Relaxed surfaces of Y10NiAl3 (P63/mmc)

Miller indices refer to the conventional cell with roughly a = 9.4 Å, c = 9.5 Å. A slab's termination, or an adsorbate's site, needn't be the most stable one. Unless it was free, the lattice is the bulk crystal's, which may come from another functional.

A (10-10) slab (12 Al, 4 Ni and 40 Y atoms, net moment 10.9 μB), relaxed in r2SCAN with the first 24 atoms held:
56
Lattice="9.4565 0 0 0 9.6955 0 0 0 31.357" pbc="T T F"
Y 2.364 1.786 12.216
Y 2.364 7.909 12.216
Y 0.606 4.848 12.561
Y 4.122 4.848 12.561
Ni 7.092 0 13.248
Al 7.092 4.848 14.081
Y 5.334 1.829 14.304
Y 8.85 1.829 14.304
Y 5.334 7.867 14.304
Y 8.85 7.867 14.304
Al 2.364 3.145 15.064
Al 2.364 6.55 15.064
Y 2.364 0 15.31
Y 0 4.848 16.047
Y 4.728 4.848 16.047
Y 7.092 0 16.783
Al 7.092 3.145 17.029
Al 7.092 6.55 17.029
Y 0.606 1.829 17.79
Y 4.122 1.829 17.79
Y 0.606 7.867 17.79
Y 4.122 7.867 17.79
Al 2.364 4.848 18.012
Ni 2.364 0 18.845
Y 4.761 0 7.627
Y 9.423 0 7.627
Y 7.092 4.848 8.36
Al 7.092 1.554 8.806
Al 7.092 8.141 8.806
Y 0.554 3.022 9.412
Y 4.174 3.022 9.412
Y 0.554 6.674 9.412
Y 4.174 6.674 9.412
Al 2.364 0 9.566
Ni 2.364 4.848 10.538
Y 5.31 0 11.139
Y 8.875 0 11.139
Y 7.092 3.072 11.482
Y 7.092 6.623 11.482
Y 5.322 4.848 19.554
Y 8.863 4.848 19.554
Y 7.092 1.778 19.965
Y 7.092 7.918 19.965
Y 2.364 3.028 20.684
Y 2.364 6.668 20.684
Y 0.615 0 20.981
Y 4.113 0 20.981
Ni 7.092 4.848 21.573
Al 7.092 0 22.402
Y 5.29 2.97 22.7
Y 8.895 2.97 22.7
Y 5.29 6.725 22.7
Y 8.895 6.725 22.7
Al 2.364 1.49 23.173
Al 2.364 8.205 23.173
Y 2.364 4.848 23.684

A (10-10) slab (12 Al, 4 Ni and 40 Y atoms, net moment 9.6 μB), relaxed in r2SCAN:
56
Lattice="9.4565 0 0 0 9.6955 0 0 0 32.0932" pbc="T T F"
Y 4.768 0 7.651
Y 7.046 4.848 8.423
Al 7.014 1.542 8.875
Al 7.014 8.154 8.875
Y 0.571 2.988 9.355
Y 0.571 6.707 9.355
Y 4.176 3.01 9.483
Y 4.176 6.685 9.483
Al 2.43 0 9.581
Ni 2.342 4.848 10.52
Y 8.826 0 11.084
Y 5.345 0 11.23
Y 7.126 3.061 11.475
Y 7.126 6.635 11.475
Y 2.33 1.786 12.172
Y 2.33 7.91 12.172
Y 0.609 4.848 12.502
Y 4.125 4.848 12.61
Ni 7.118 0 13.353
Al 7.061 4.848 14.101
Y 5.338 1.848 14.327
Y 8.873 1.825 14.291
Y 5.338 7.847 14.327
Y 8.873 7.87 14.291
Al 2.378 3.156 15.054
Al 2.378 6.54 15.054
Y 2.383 0 15.309
Y 9.455 4.848 15.997
Y 4.727 4.848 16.096
Y 7.111 0 16.784
Al 7.106 3.156 17.04
Al 7.106 6.54 17.04
Y 0.61 1.848 17.766
Y 4.145 1.825 17.802
Y 0.61 7.847 17.766
Y 4.145 7.87 17.802
Al 2.333 4.848 17.992
Ni 2.39 0 18.74
Y 8.854 4.848 19.483
Y 5.337 4.848 19.591
Y 7.058 1.786 19.921
Y 7.058 7.91 19.921
Y 2.397 3.061 20.618
Y 2.397 6.635 20.618
Y 0.616 0 20.863
Y 4.098 0 21.009
Ni 7.07 4.848 21.573
Al 7.158 0 22.512
Y 8.904 3.01 22.611
Y 8.904 6.685 22.611
Y 5.299 2.988 22.738
Y 5.299 6.707 22.738
Al 2.286 1.542 23.218
Al 2.286 8.154 23.218
Y 2.317 4.848 23.67
Y 0.04 0 24.443

A (0001) slab (12 Al, 4 Ni and 40 Y atoms, net moment 14 μB), relaxed in r2SCAN with the first 28 atoms held:
56
Lattice="9.6955 0 0 -4.8478 8.3966 0 0 0 33.6068" pbc="T T F"
Y 0 0 12.378
Y 0 3.486 12.984
Y -1.829 6.654 12.984
Y 1.829 6.654 12.984
Y 4.848 0.736 14.742
Al 1.702 0.983 14.742
Al 7.993 0.983 14.742
Y 3.061 3.83 14.742
Y 6.634 3.83 14.742
Ni 0 5.598 14.742
Al 4.848 6.431 14.742
Y 0 3.486 16.5
Y -1.829 6.654 16.5
Y 1.829 6.654 16.5
Y 0 0 17.106
Y 3.019 1.743 17.713
Y 6.677 1.743 17.713
Y 4.848 4.911 17.713
Al 0 1.966 19.471
Ni 4.848 2.799 19.471
Y -1.786 4.566 19.471
Y 1.786 4.566 19.471
Al -3.145 7.414 19.471
Al 3.145 7.414 19.471
Y 0 7.66 19.471
Y 3.019 1.743 21.229
Y 6.677 1.743 21.229
Y 4.848 4.911 21.229
Y 0 0 7.597
Y 2.941 1.698 8.403
Y 6.754 1.698 8.403
Y 4.848 5 8.403
Ni 4.848 2.799 9.934
Al 0 1.922 9.973
Y -1.765 4.579 10.016
Y 1.765 4.579 10.016
Al -3.183 7.436 9.973
Al 3.183 7.436 9.973
Y 0 7.636 10.016
Y 3.035 1.752 11.797
Y 6.66 1.752 11.797
Y 4.848 4.892 11.797
Y 0 0 21.755
Y 0 3.497 22.451
Y -1.819 6.648 22.451
Y 1.819 6.648 22.451
Y 4.848 0.755 24.239
Al 1.607 0.928 24.221
Al 8.088 0.928 24.221
Y 3.078 3.821 24.239
Y 6.617 3.821 24.239
Al 4.848 6.541 24.221
Ni 0 5.598 24.343
Y 0 3.321 25.8
Y -1.971 6.736 25.8
Y 1.971 6.736 25.8

A (11-20) slab (18 Al, 6 Ni and 60 Y atoms, net moment 14.3 μB), relaxed in r2SCAN:
84
Lattice="9.4565 0 0 0 16.7932 0 0 0 31.2865" pbc="T T F"
Al 2.364 7.562 8.077
Al 7.092 9.231 8.077
Y 2.364 4.557 9.107
Y 5.301 6.728 9.113
Y 8.884 6.728 9.113
Y 0.573 10.065 9.113
Y 4.156 10.065 9.113
Y 7.092 12.236 9.107
Y 0 0 10.414
Y 4.728 0 10.414
Y 5.289 3.525 10.844
Y 8.895 3.525 10.844
Y 0.561 13.268 10.844
Y 4.167 13.268 10.844
Y 2.364 7.626 10.919
Y 7.092 9.167 10.919
Al 2.364 1.877 11.038
Ni 7.092 5.557 11.03
Ni 2.364 11.236 11.03
Al 7.092 14.916 11.038
Al 7.092 0.843 12.331
Al 2.364 15.95 12.331
Y 2.364 4.482 12.632
Y 7.092 12.311 12.632
Y 5.335 6.626 12.709
Y 8.85 6.626 12.709
Y 0.606 10.167 12.709
Y 4.122 10.167 12.709
Y 0.595 1.685 13.782
Y 4.133 1.685 13.782
Y 7.092 3.752 13.822
Y 2.364 13.041 13.822
Y 5.323 15.108 13.782
Y 8.862 15.108 13.782
Al 2.364 7.323 14.092
Al 7.092 9.471 14.092
Y 7.092 0.714 15.643
Ni 2.364 2.742 15.643
Y 0.567 4.831 15.643
Y 4.162 4.831 15.643
Al 7.092 6.35 15.643
Y 0 8.397 15.643
Y 4.728 8.397 15.643
Al 2.364 10.443 15.643
Y 5.295 11.962 15.643
Y 8.89 11.962 15.643
Ni 7.092 14.052 15.643
Y 2.364 16.08 15.643
Al 2.364 7.323 17.194
Al 7.092 9.471 17.194
Y 0.595 1.685 17.504
Y 4.133 1.685 17.504
Y 7.092 3.752 17.464
Y 2.364 13.041 17.464
Y 5.323 15.108 17.504
Y 8.862 15.108 17.504
Y 5.335 6.626 18.577
Y 8.85 6.626 18.577
Y 0.606 10.167 18.577
Y 4.122 10.167 18.577
Y 2.364 4.482 18.655
Y 7.092 12.311 18.655
Al 7.092 0.843 18.955
Al 2.364 15.95 18.955
Al 2.364 1.877 20.248
Al 7.092 14.916 20.248
Ni 7.092 5.557 20.257
Ni 2.364 11.236 20.257
Y 5.289 3.525 20.443
Y 8.895 3.525 20.443
Y 2.364 7.626 20.367
Y 7.092 9.167 20.367
Y 0.561 13.268 20.443
Y 4.167 13.268 20.443
Y 0 0 20.873
Y 4.728 0 20.873
Y 2.364 4.557 22.179
Y 5.301 6.728 22.173
Y 8.884 6.728 22.173
Y 0.573 10.065 22.173
Y 4.156 10.065 22.173
Y 7.092 12.236 22.179
Al 2.364 7.562 23.21
Al 7.092 9.231 23.21

A (20-21) slab (18 Al, 6 Ni and 60 Y atoms, net moment 14.9 μB), relaxed in r2SCAN with the first 33 atoms held:
84
Lattice="9.6955 0 0 4.8478 20.6931 0 0 0 26.9705" pbc="T T F"
Y 3.019 8.49 11.487
Y 6.677 8.49 11.487
Y 9.696 12.964 11.567
Y 6.677 17.439 11.646
Y 12.715 17.439 11.646
Y 4.848 1.775 11.972
Y 3.061 4.928 12.19
Y 6.634 4.928 12.19
Al 9.696 10.006 12.404
Y 9.696 6.674 12.588
Y 3.019 11.703 12.914
Y 6.677 11.703 12.914
Ni 4.848 9.668 13.165
Y 4.848 14.827 13.199
Al 7.993 14.726 13.424
Al 11.398 14.726 13.424
Y 9.696 17.286 13.485
Al 7.993 19.846 13.546
Al 11.398 19.846 13.546
Ni 9.696 4.211 13.805
Y 4.848 19.745 13.772
Y 1.829 2.176 14.057
Y 7.867 2.176 14.057
Y 4.848 7.204 14.382
Al 4.848 3.873 14.567
Y 7.909 8.951 14.781
Y 11.482 8.951 14.781
Y 9.696 12.104 14.999
Y 6.677 17.133 15.324
Y 12.715 17.133 15.324
Y 4.848 0.914 15.404
Y 1.829 5.389 15.483
Y 7.867 5.389 15.483
Y 7.799 20.462 7.832
Y 11.592 20.462 7.832
Y 9.696 13.58 8.41
Y 7.905 16.864 8.352
Y 11.486 16.864 8.352
Al 9.696 1.218 8.615
Y 4.848 18.656 8.853
Y 3.035 3.122 9.125
Y 6.661 3.122 9.125
Ni 4.848 0.979 9.355
Y 4.848 6.332 9.368
Y 9.696 8.685 9.414
Al 1.486 6.002 9.83
Al 8.21 6.002 9.83
Y 4.848 10.927 9.888
Al 7.962 11.132 10.008
Al 11.429 11.132 10.008
Ni 4.848 16.153 10.157
Y 6.698 14.152 10.252
Y 12.693 14.152 10.252
Y 9.696 19.18 10.547
Al 9.696 15.889 10.668
Y 1.767 0.345 10.937
Y 7.929 0.345 10.937
Y 9.696 3.493 11.117
Y 4.848 10.448 15.78
Y 6.638 13.576 16.001
Y 12.753 13.576 16.001
Al 9.696 18.667 16.331
Y 9.696 15.377 16.448
Y 6.699 20.41 16.731
Y 12.692 20.41 16.731
Ni 4.848 18.386 16.871
Al 3.137 2.772 16.968
Al 6.558 2.772 16.968
Y 9.696 2.931 17.079
Al 3.33 7.921 17.22
Al 6.366 7.921 17.22
Y 4.848 5.248 17.593
Y 9.696 7.584 17.642
Ni 9.696 12.918 17.603
Y 7.891 10.754 17.831
Y 11.5 10.754 17.831
Y 4.848 15.867 18.106
Al 4.848 12.541 18.404
Y 4.848 0.274 18.566
Y 7.887 17.666 18.628
Y 11.504 17.666 18.628
Y 4.848 9.574 19.237
Y 7.769 14.023 19.176
Y 11.622 14.023 19.176

A (10-11) slab (12 Al, 4 Ni and 40 Y atoms, net moment 8 μB), relaxed in r2SCAN with the first 20 atoms held:
56
Lattice="9.6955 0 0 4.8478 12.6462 0 0 0 27.5822" pbc="T T F"
Y 4.848 11.886 11.615
Al 7.993 11.722 11.8
Al 11.398 11.722 11.8
Y 9.696 8.746 12.504
Y 4.848 1.496 12.634
Y 4.848 6.893 12.764
Al 3.145 3.917 13.469
Al 6.55 3.917 13.469
Y 9.696 3.753 13.653
Y 6.634 9.832 13.929
Y 12.757 9.832 13.929
Y 1.829 0.792 14.34
Y 7.867 0.792 14.34
Y 9.696 11.375 14.839
Y 7.867 6.642 14.873
Y 11.524 6.642 14.873
Ni 9.696 8.658 15.25
Al 4.848 1.959 15.674
Y 4.848 5.032 15.774
Al 4.848 8.105 15.873
Y 3.025 2.849 7.786
Y 6.67 2.849 7.786
Y 2.915 6.381 8.179
Y 6.78 6.381 8.179
Y 9.696 4.285 8.674
Y 6.726 12.238 8.791
Y 12.665 12.238 8.791
Ni 9.696 1.435 9.103
Al 9.696 7.436 9.376
Y 9.696 10.529 9.416
Al 4.848 1.032 9.522
Ni 4.848 6.9 10.017
Y 6.639 9.02 10.417
Y 12.752 9.02 10.417
Y 4.848 4.253 10.451
Y 1.81 2.222 10.964
Y 7.885 2.222 10.964
Y 7.906 5.82 11.366
Y 11.486 5.82 11.366
Ni 9.696 1.523 16.279
Y 1.858 3.493 16.641
Y 7.837 3.493 16.641
Y 4.848 11.381 16.66
Y 7.833 9.268 17.229
Y 11.558 9.268 17.229
Y 3.072 0.216 17.634
Y 6.624 0.216 17.634
Al 3.115 6.267 17.818
Al 6.581 6.267 17.818
Y 9.696 6.468 18.021
Y 4.848 3.403 18.6
Y 9.696 1.266 18.973
Y 4.848 8.399 19.114
Al 6.282 11.095 19.444
Al 13.109 11.095 19.444
Y 9.696 10.639 19.794

A (30-31) slab (24 Al, 8 Ni and 80 Y atoms, net moment 30.2 μB), relaxed in r2SCAN with the first 52 atoms held:
112
Lattice="9.6955 0 0 4.8478 29.5859 0 0 0 25.5336" pbc="T T F"
Y 9.696 4.126 10.663
Y 9.696 28.774 10.687
Y 1.786 0.971 10.856
Y 7.909 0.971 10.856
Al 7.993 20.681 10.903
Al 11.398 20.681 10.903
Al 9.696 10.777 11.046
Y 6.677 23.745 11.017
Y 12.715 23.745 11.017
Y 4.848 20.611 11.139
Y 4.848 15.659 11.209
Y 9.696 18.135 11.174
Y 3.019 12.526 11.332
Y 6.677 12.526 11.332
Al 9.696 25.494 11.302
Al 7.993 15.589 11.446
Al 11.398 15.589 11.446
Y 3.061 5.714 11.492
Y 6.634 5.714 11.492
Y 4.848 2.559 11.685
Y 9.696 7.497 11.661
Ni 4.848 10.54 11.845
Y 6.677 27.116 12.015
Y 12.715 27.116 12.015
Y 9.696 22.669 12.516
Y 3.019 18.222 13.018
Y 6.677 18.222 13.018
Ni 9.696 5.212 13.187
Y 9.696 13.193 13.347
Y 4.848 8.255 13.371
Y 1.786 10.039 13.54
Y 7.909 10.039 13.54
Al 3.145 0.163 13.587
Al 6.55 0.163 13.587
Y 1.829 3.227 13.701
Y 7.867 3.227 13.701
Al 9.696 19.844 13.73
Y 9.696 0.093 13.823
Y 4.848 24.727 13.893
Y 9.696 27.203 13.858
Al 4.848 4.976 13.986
Y 6.677 21.593 14.015
Y 12.715 21.593 14.015
Al 7.993 24.657 14.129
Al 11.398 24.657 14.129
Y 3.061 14.781 14.176
Y 6.634 14.781 14.176
Y 9.696 16.565 14.345
Y 4.848 11.627 14.369
Ni 4.848 19.608 14.529
Y 1.829 6.598 14.698
Y 7.867 6.598 14.698
Y 2.96 0.127 7.805
Y 6.736 0.127 7.805
Y 4.848 24.571 8.112
Y 9.696 8.971 8.237
Y 6.62 21.501 8.207
Y 12.771 21.501 8.207
Y 9.696 19.75 8.296
Al 9.696 1.618 8.443
Y 2.923 14.598 8.4
Y 6.773 14.598 8.4
Y 4.848 6.76 8.506
Y 4.848 11.293 8.501
Ni 4.848 16.349 8.513
Y 3.017 3.553 8.701
Y 6.678 3.553 8.701
Al 8.054 11.448 8.749
Al 11.337 11.448 8.749
Al 9.696 16.469 8.697
Y 7.934 26.217 8.82
Y 11.457 26.217 8.82
Al 1.483 6.427 9.028
Al 8.212 6.427 9.028
Y 4.848 28.023 9.031
Y 9.696 23.116 9.091
Ni 4.848 1.472 9.166
Y 6.74 18.059 9.335
Y 12.651 18.059 9.335
Y 9.696 13.71 9.823
Y 2.998 9.091 10.359
Y 6.698 9.091 10.359
Ni 4.848 25.726 10.503
Y 4.848 2.034 15.203
Y 6.742 27.273 15.697
Y 12.649 27.273 15.697
Ni 9.696 14.293 15.847
Y 9.696 22.2 15.946
Y 4.848 17.287 15.997
Al 3.304 9.351 16.093
Al 6.391 9.351 16.093
Y 7.929 19.088 16.219
Y 11.462 19.088 16.219
Al 3.239 4.306 16.313
Al 6.457 4.306 16.313
Y 7.889 12.184 16.334
Y 11.502 12.184 16.334
Al 9.696 28.863 16.339
Ni 4.848 28.982 16.519
Y 1.931 1.142 16.641
Y 7.764 1.142 16.641
Y 9.696 4.406 16.564
Y 9.696 8.994 16.558
Al 4.848 14.017 16.689
Y 9.696 25.576 16.733
Y 4.848 6.827 16.83
Y 6.619 23.831 16.826
Y 12.772 23.831 16.826
Y 4.848 20.752 16.918
Y 7.799 15.56 17.268
Y 11.592 15.56 17.268
Y 4.848 11.191 17.913

A (21-30) slab (24 Al, 8 Ni and 80 Y atoms, net moment 24.4 μB), relaxed in r2SCAN:
112
Lattice="9.4565 0 0 0 25.652 0 0 0 28.2727" pbc="T T F"
Y 7.092 17.758 7.748
Al 7.092 1.218 8.016
Al 2.364 25.312 8.243
Y 7.092 4.328 8.523
Y 7.092 21.378 8.641
Y 5.277 12.64 8.837
Y 8.908 12.64 8.837
Y 0.58 2.256 8.89
Y 4.148 2.256 8.89
Ni 7.092 14.622 8.912
Y 4.784 9.13 9.053
Y 9.4 9.13 9.053
Al 2.364 11.034 9.387
Y 0.516 19.357 9.363
Y 4.212 19.357 9.363
Y 5.332 24.531 9.457
Y 8.853 24.531 9.457
Y 2.364 22.438 9.707
Al 7.092 7.303 9.935
Y 0.541 5.693 10.048
Y 4.188 5.693 10.048
Y 5.319 16.063 10.154
Y 8.865 16.063 10.154
Y 2.364 13.999 10.402
Al 7.092 19.007 10.51
Ni 2.364 3.753 10.575
Y 7.092 1.622 10.835
Al 7.092 10.37 10.778
Y 2.364 0.096 11.032
Al 2.364 8.638 11.024
Al 2.364 17.155 11.301
Ni 7.092 23.822 11.511
Y 7.092 13.453 11.699
Y 5.348 21.727 11.806
Y 8.837 21.727 11.806
Y 7.092 5.032 11.981
Y 0.582 11.42 12.022
Y 4.147 11.42 12.022
Al 2.364 20.133 12.08
Y 0.623 2.954 12.426
Y 4.105 2.954 12.426
Y 5.338 8.052 12.597
Y 8.847 8.052 12.597
Y 4.912 18.364 12.624
Y 9.272 18.364 12.624
Y 2.364 6.045 12.981
Al 7.092 16.245 13.041
Y 5.315 25.166 13.065
Y 8.87 25.166 13.065
Y 0.58 14.867 13.3
Y 4.148 14.867 13.3
Y 2.364 23.067 13.394
Ni 2.364 12.807 13.655
Al 7.092 2.456 13.967
Y 7.092 10.779 14.024
Al 2.364 0.401 14.106
Y 2.364 9.376 14.248
Al 7.092 19.754 14.167
Al 2.364 17.699 14.305
Ni 7.092 7.348 14.617
Y 7.092 22.74 14.879
Y 5.308 5.288 14.973
Y 8.877 5.288 14.973
Al 2.364 3.91 15.232
Y 0.586 20.641 15.208
Y 4.142 20.641 15.208
Y 7.092 14.11 15.291
Y 0.184 1.791 15.649
Y 4.544 1.791 15.649
Y 0.61 12.103 15.676
Y 4.118 12.103 15.676
Y 5.351 17.201 15.847
Y 8.833 17.201 15.847
Al 7.092 0.022 16.193
Y 5.31 8.735 16.251
Y 8.875 8.735 16.251
Y 2.364 15.123 16.292
Y 0.62 24.08 16.467
Y 4.108 24.08 16.467
Y 2.364 6.702 16.573
Ni 2.364 21.985 16.762
Al 7.092 3 16.972
Al 7.092 11.517 17.248
Y 7.092 20.059 17.241
Y 2.364 18.533 17.438
Al 2.364 9.786 17.495
Ni 7.092 16.402 17.697
Al 2.364 1.148 17.763
Y 7.092 6.156 17.871
Y 0.591 4.092 18.119
Y 4.137 4.092 18.119
Y 5.269 14.462 18.225
Y 8.916 14.462 18.225
Al 2.364 12.852 18.338
Y 7.092 23.369 18.566
Y 0.604 21.276 18.816
Y 4.125 21.276 18.816
Y 5.245 0.798 18.91
Y 8.94 0.798 18.91
Al 7.092 9.121 18.886
Y 0.056 11.025 19.22
Y 4.672 11.025 19.22
Ni 2.364 5.534 19.361
Y 0.549 7.515 19.436
Y 4.18 7.515 19.436
Y 5.308 17.899 19.383
Y 8.877 17.899 19.383
Y 2.364 24.429 19.632
Y 2.364 15.827 19.75
Al 7.092 20.495 20.03
Al 2.364 18.937 20.257
Y 2.364 2.397 20.525

A (21-31) slab (24 Al, 8 Ni and 80 Y atoms, net moment 17.4 μB), relaxed in r2SCAN with the first 43 atoms held:
112
Lattice="13.5436 0 0 -3.8085 18.8926 0 0 0 28.3262" pbc="T T F"
Y 7.32 9.821 11.955
Y 2.246 9.854 11.972
Y 1.225 18.213 12.227
Ni 4.952 2.06 12.408
Y -0.592 3.493 12.352
Y 9.532 4.434 12.434
Y 8.084 13.318 12.566
Y 2.963 15.161 12.659
Y -2.158 17.004 12.751
Y 0.203 6.995 12.883
Ni 4.783 9.369 12.909
Y 10.327 7.936 12.966
Y 4.701 12.109 13.09
Y 7.489 1.575 13.346
Y 2.415 1.608 13.362
Al 12.942 0.189 13.507
Y 6.975 6.668 13.543
Al 1.313 12.771 13.667
Y -2.076 13.631 13.846
Al 5.833 15.175 13.763
Y -0.761 10.191 14.084
Y 3.556 7.303 14.242
Y 6.265 18.193 14.163
Y 4.87 3.862 14.481
Al 10.505 2.318 14.563
Al 1.482 4.722 14.659
Y 9.363 10.825 14.783
Al 3.395 17.305 14.82
Y 0.379 15.886 14.964
Y 8.849 15.919 14.981
Y 11.637 5.384 15.236
Ni 11.555 8.125 15.417
Y 6.011 9.558 15.36
Y 2.591 10.498 15.443
Y 4.952 0.489 15.575
Y -0.169 2.333 15.667
Y 8.253 4.176 15.76
Y 6.806 13.06 15.892
Ni -2.158 15.433 15.918
Y 3.387 14 15.974
Y -2.239 18.174 16.099
Y 0.548 7.639 16.354
Y 9.018 7.672 16.371
Al 1.302 0.718 7.882
Y 11.814 1.361 8.011
Y 6.53 6.155 8.103
Y 9.272 16.909 8.269
Y 5.862 17.449 8.772
Y 0.718 3.774 8.983
Al 3.785 5.073 9.032
Al 7.113 8.941 9.035
Y 9.21 3.795 9.066
Y 10.101 9.116 9.337
Y 8.114 12.068 9.301
Y -0.914 17.357 9.409
Y 1.567 7.41 9.536
Y 2.51 16.042 9.552
Y 4.677 10.754 9.732
Y 7.091 0.805 9.807
Ni 8.022 14.799 9.752
Y 3.625 1.934 9.916
Ni 11.653 3.282 9.98
Y 11.758 6.054 10.15
Y 5.502 14.34 10.41
Y 10.593 14.482 10.443
Al 8.289 6.773 10.546
Y 0.379 0.615 10.573
Y -0.264 12.111 10.804
Al 2.658 12.904 10.771
Y 4.837 7.52 10.853
Al -0.904 9.11 11.001
Y 6.15 4.116 11.104
Y 10.414 1.193 11.227
Y 7.941 16.713 11.534
Al 0.063 15.11 11.644
Al 4.562 17.549 11.581
Y 2.714 4.779 11.75
Al 10.424 11.156 11.719
Al 5.901 6.313 16.57
Y 0.064 12.686 16.609
Al 2.728 2.389 16.694
Al 7.969 18.832 16.719
Y 8.405 0.78 16.79
Y 5.934 16.286 17.087
Y 10.208 13.394 17.232
Al 3.656 8.382 17.306
Y 3.062 5.386 17.538
Y 11.441 9.981 17.538
Al 0.139 4.591 17.55
Y 2.435 16.894 17.748
Al 7.995 10.693 17.78
Y 5.751 3.019 17.878
Y 10.835 3.167 17.914
Y 4.62 11.438 18.151
Ni 4.76 14.187 18.338
Y -0.802 15.565 18.392
Y 9.251 16.677 18.512
Ni 8.318 2.704 18.576
Y 11.645 6.747 18.602
Y 0.281 1.442 18.777
Y 1.253 10.089 18.784
Y 3.733 0.142 18.924
Y 8.201 5.421 19.048
Y 6.154 8.312 18.955
Al 9.142 8.579 19.203
Y 7.189 13.623 19.241
Al -0.888 12.477 19.253
Y 2.118 13.739 19.344
Y 10.503 0.063 19.541
Y 7.093 0.593 20.058
Y 4.576 16.13 20.295
Al 1.527 16.778 20.442

A (10-12) slab (18 Al, 6 Ni and 60 Y atoms, net moment 8.6 μB), relaxed in r2SCAN:
84
Lattice="9.6955 0 0 0 19.2727 0 0 0 27.3024" pbc="T T F"
Y 0 0.023 7.798
Y 4.848 2.717 7.981
Al 1.685 2.608 8.289
Al 8.011 2.608 8.289
Y 3.011 5.749 8.308
Y 6.684 5.749 8.308
Y 0 7.813 8.568
Al 4.848 11.499 8.61
Ni 0 10.363 8.971
Y 4.848 14.363 9.17
Y 1.807 16.146 9.233
Y 7.889 16.146 9.233
Y 3.052 0.142 9.454
Y 6.643 0.142 9.454
Y 3.048 9.19 9.518
Y 6.648 9.19 9.518
Y 1.836 12.479 9.684
Y 7.86 12.479 9.684
Y 0 4.625 9.752
Ni 0 17.891 10.146
Al 4.848 17.036 10.654
Y 0 1.293 10.929
Y 3.045 3.403 11.027
Y 6.651 3.403 11.027
Al 1.777 6.719 11.083
Al 7.918 6.719 11.083
Y 4.848 6.486 11.273
Y 0 9.772 11.402
Y 4.848 11.602 11.585
Al 3.211 14.648 11.842
Al 6.484 14.648 11.842
Y 0 14.789 11.874
Y 1.797 17.792 12.296
Y 7.899 17.792 12.296
Y 4.848 0.66 12.539
Al 0 3.974 12.752
Ni 4.848 3.298 13.111
Y 3.01 8.811 13.244
Y 6.686 8.811 13.244
Y 1.823 12.175 13.332
Y 7.873 12.175 13.332
Y 0 6.96 13.651
Y 4.848 16.596 13.651
Y 1.823 1.745 13.97
Y 7.873 1.745 13.97
Y 3.01 5.109 14.058
Y 6.686 5.109 14.058
Ni 4.848 10.622 14.191
Al 0 9.946 14.55
Y 4.848 13.26 14.764
Y 1.797 15.4 15.006
Y 7.899 15.4 15.006
Y 0 18.404 15.428
Al 3.211 18.544 15.461
Al 6.484 18.544 15.461
Y 4.848 2.318 15.717
Y 0 4.148 15.901
Y 4.848 7.434 16.029
Al 1.777 7.201 16.219
Al 7.918 7.201 16.219
Y 3.045 10.517 16.275
Y 6.651 10.517 16.275
Y 0 12.627 16.373
Al 4.848 16.157 16.648
Ni 0 15.302 17.156
Y 1.836 1.441 17.619
Y 7.86 1.441 17.619
Y 0 9.295 17.551
Y 3.048 4.73 17.785
Y 6.648 4.73 17.785
Y 3.052 13.778 17.849
Y 6.643 13.778 17.849
Y 1.807 17.047 18.069
Y 7.889 17.047 18.069
Y 4.848 18.829 18.133
Ni 0 3.557 18.331
Al 4.848 2.421 18.692
Y 0 6.107 18.734
Y 3.011 8.171 18.994
Y 6.684 8.171 18.994
Al 1.685 11.312 19.013
Al 8.011 11.312 19.013
Y 4.848 11.203 19.321
Y 0 13.897 19.504

A (11-21) slab (18 Al, 6 Ni and 60 Y atoms, net moment 14.3 μB), relaxed in r2SCAN with the first 36 atoms held:
84
Lattice="13.5436 0 0 3.1324 13.1764 0 0 0 29.0673" pbc="T T F"
Ni 4.952 0.346 11.964
Y 2.76 3.119 11.964
Al 12.773 7.588 11.964
Y 12.951 1.753 12.236
Y 9.532 2.65 12.531
Al 16.075 11.449 12.606
Y 10.621 12.835 12.766
Y 5.548 12.863 12.789
Y 13.206 10.434 13.042
Y 2.246 8.033 13.319
Y 7.32 8.005 13.295
Al 10.336 9.42 13.479
Y 13.746 5.042 13.554
Y 10.327 5.939 13.849
Al 10.505 0.104 14.121
Y 6.975 4.573 14.121
Ni 4.783 7.346 14.121
Y 4.87 1.627 14.393
Y 8.084 11.269 14.688
Al 1.482 2.423 14.763
Y 3.556 5.031 14.946
Y 4.701 9.973 14.923
Y 16.507 13.043 15.199
Y 11.637 2.936 15.476
Y 12.782 7.878 15.452
Al 14.856 10.486 15.636
Y 8.253 1.64 15.711
Y 11.468 11.282 16.005
Ni 11.555 5.563 16.278
Y 9.363 8.337 16.278
Al 5.833 12.805 16.278
Y 6.011 6.971 16.55
Y 2.591 7.867 16.845
Al 6.002 3.49 16.92
Y 9.018 4.904 17.103
Y 14.091 4.876 17.08
Al 5.982 2.515 8.194
Y 6.377 5.429 8.653
Y 9.072 2.833 9.039
Y 14.185 2.768 9.127
Al 3.811 3.898 9.232
Y 10.245 13.006 9.261
Y 3.725 0.738 9.575
Y 3.411 12.544 9.814
Ni 11.546 2.144 10.074
Y 14.625 9.633 10.219
Y 1.627 6.02 10.29
Al 7.1 7.796 10.272
Y 10.078 7.855 10.528
Y 11.734 4.729 10.709
Al 11.44 10.545 10.685
Y 13.557 12.986 10.68
Y 6.187 2.669 11.213
Al 8.229 5.352 11.208
Y 8.206 10.816 11.18
Y 4.718 9.509 11.261
Y 4.827 6.058 11.746
Y 3.112 2.467 17.254
Y 5.73 0.01 17.554
Y 10.829 0.078 17.629
Y 6.784 10.254 17.848
Al 13.816 1.479 17.859
Y 3.37 11.183 18.102
Al 3.611 5.305 18.361
Y 13.566 9.759 18.426
Ni 11.386 12.603 18.461
Y 11.414 6.913 18.77
Y 11.672 3.297 19.086
Al 8.032 7.664 19.057
Y 8.119 1.992 19.177
Y 10.182 10.24 19.242
Al 4.94 2.421 19.605
Y 4.631 8.148 19.63
Y 6.412 5.083 19.698
Y 5.914 13.115 19.672
Y 14.765 6.877 20.028
Y 1.722 3.254 20.145
Ni 4.776 10.771 20.262
Y 12.976 0.338 20.625
Y 12.705 12.168 20.782
Al 12.654 9.008 21.015
Y 9.163 13.123 20.992
Y 7.105 10.03 21.207
Y 15.703 10.103 21.247
